Relaxed crystal structures

VP2O7 (C2), relaxed in r2SCAN+U:
{"group": "C2", "cell": {"a": 6.489, "b": 7.795, "c": 4.491, "beta": 101.32}, "sites": [["V", "2a", 0, 0.344, 0], ["P", "4c", 0.2039, -0.003, 0.4161], ["O", "2b", 0, 0.9099, 0.5], ["O", "4c", 0.1418, 0.1674, 0.2662], ["O", "4c", 0.273, 0.8682, 0.1953], ["O", "4c", 0.3631, 0.0169, 0.709]]}

VP2O7 (P21), relaxed in r2SCAN+U:
{"group": "P2_1", "cell": {"a": 4.479, "b": 9.949, "c": 5.051, "beta": 96.72}, "sites": [["V", "2a", 0.8767, 0.349, 0.8597], ["P", "2a", 0.3188, 0.4201, 0.4376], ["P", "2a", 0.6029, 0.6231, 0.1318], ["O", "2a", 0.4543, 0.5626, 0.3763], ["O", "2a", 0.1107, 0.4509, 0.6522], ["O", "2a", 0.66, 0.5077, 0.949], ["O", "2a", 0.1448, 0.3649, 0.1873], ["O", "2a", 0.1145, 0.1946, 0.7529], ["O", "2a", 0.5838, 0.3327, 0.5391], ["O", "2a", 0.6354, 0.2208, 1.0041]]}

VP2O7 (P1), relaxed in r2SCAN+U:
{"group": "P1", "cell": {"a": 4.461, "b": 4.729, "c": 6.142, "alpha": 78.49, "beta": 89.08, "gamma": 57.89}, "sites": [["V", "1a", 0.366, 0.268, 0.535], ["P", "1a", 0.7291, 0.4782, 0.8157], ["P", "1a", 0.3367, 0.8765, 0.164], ["O", "1a", 0.0376, 1.0975, -0.0339], ["O", "1a", 0.6602, 0.6031, 0.067], ["O", "1a", 0.428, 0.0899, 0.2634], ["O", "1a", 0.2167, 0.689, 0.3377], ["O", "1a", 0.9344, 0.3366, 0.5925], ["O", "1a", 0.6552, 0.8491, 0.7023], ["O", "1a", 0.3998, 0.4627, 0.7793]]}

Ge2O3(SO4) (P1), relaxed in r2SCAN+U:
{"group": "P1", "cell": {"a": 3.801, "b": 5.35, "c": 6.851, "alpha": 76.09, "beta": 89.85, "gamma": 68.98}, "sites": [["Ge", "1a", 0.366, 0.268, 0.54], ["Ge", "1a", 1.0858, 0.8307, 0.7277], ["S", "1a", 0.4561, 0.5809, 0.1392], ["O", "1a", 0.1015, 0.7933, -0.004], ["O", "1a", 0.7202, 0.4368, 0.0188], ["O", "1a", 0.3018, 0.3675, 0.2712], ["O", "1a", 0.5507, 0.7245, 0.2695], ["O", "1a", 0.9141, 0.1778, 0.559], ["O", "1a", 0.5466, 0.9146, 0.696], ["O", "1a", 0.2288, 0.5206, 0.6668]]}

VP2O7 (P21/c), relaxed in r2SCAN+U:
{"group": "P2_1/c", "cell": {"a": 4.489, "b": 7.415, "c": 6.551, "beta": 103.93}, "sites": [["V", "2a", 0, 0, 0], ["P", "4e", 0.3822, 0.1059, 0.6736], ["O", "2d", 0.5, 0, 0.5], ["O", "4e", 0.1572, 0.5154, 0.2475], ["O", "4e", 0.2417, 0.2187, 0.0834], ["O", "4e", 0.3267, 0.6363, 0.6507]]}

VP2O7 (Cc), relaxed in r2SCAN+U:
{"group": "Cc", "cell": {"a": 6.577, "b": 8.329, "c": 8.87, "beta": 101.21}, "sites": [["V", "4a", 0, 0.159, 0], ["P", "4a", 0.2077, 0.4813, 0.193], ["P", "4a", 0.2892, 0.0164, 0.3044], ["O", "4a", 0.1248, 0.03, 0.1549], ["O", "4a", 0.1931, 0.3293, 0.0988], ["O", "4a", 0.2377, 0.1293, 0.8919], ["O", "4a", 0.2508, 0.3679, 0.6097], ["O", "4a", 0.3234, 0.1685, 0.3977], ["O", "4a", 0.3607, 0.4726, 0.3477], ["O", "4a", 0.4902, 0.0123, 0.7411]]}

VP2O7 (P21/c), relaxed in PBE+U:
{"group": "P2_1/c", "cell": {"a": 4.539, "b": 7.506, "c": 6.637, "beta": 103.77}, "sites": [["V", "2a", 0, 0, 0], ["P", "4e", 0.3838, 0.106, 0.6741], ["O", "2d", 0.5, 0, 0.5], ["O", "4e", 0.1614, 0.5153, 0.2498], ["O", "4e", 0.2429, 0.2195, 0.0845], ["O", "4e", 0.3236, 0.6353, 0.6524]]}

VP2O7 (P21), relaxed in PBE+U:
{"group": "P2_1", "cell": {"a": 4.862, "b": 8.107, "c": 6.891, "beta": 104.93}, "sites": [["V", "2a", 0.2122, 0, 0.2272], ["P", "2a", 0.2459, 0.2687, 0.6037], ["P", "2a", 0.3845, 0.6831, 0.0091], ["O", "2a", 0.0081, 0.8335, 0.3221], ["O", "2a", 0.1377, 0.1668, 0.4147], ["O", "2a", 0.1414, 0.5595, 0.9709], ["O", "2a", 0.285, 0.8615, 0.0148], ["O", "2a", 0.4166, 0.1394, 0.7706], ["O", "2a", 0.4276, 0.1658, 0.1395], ["O", "2a", 0.4444, 0.4111, 0.5836]]}
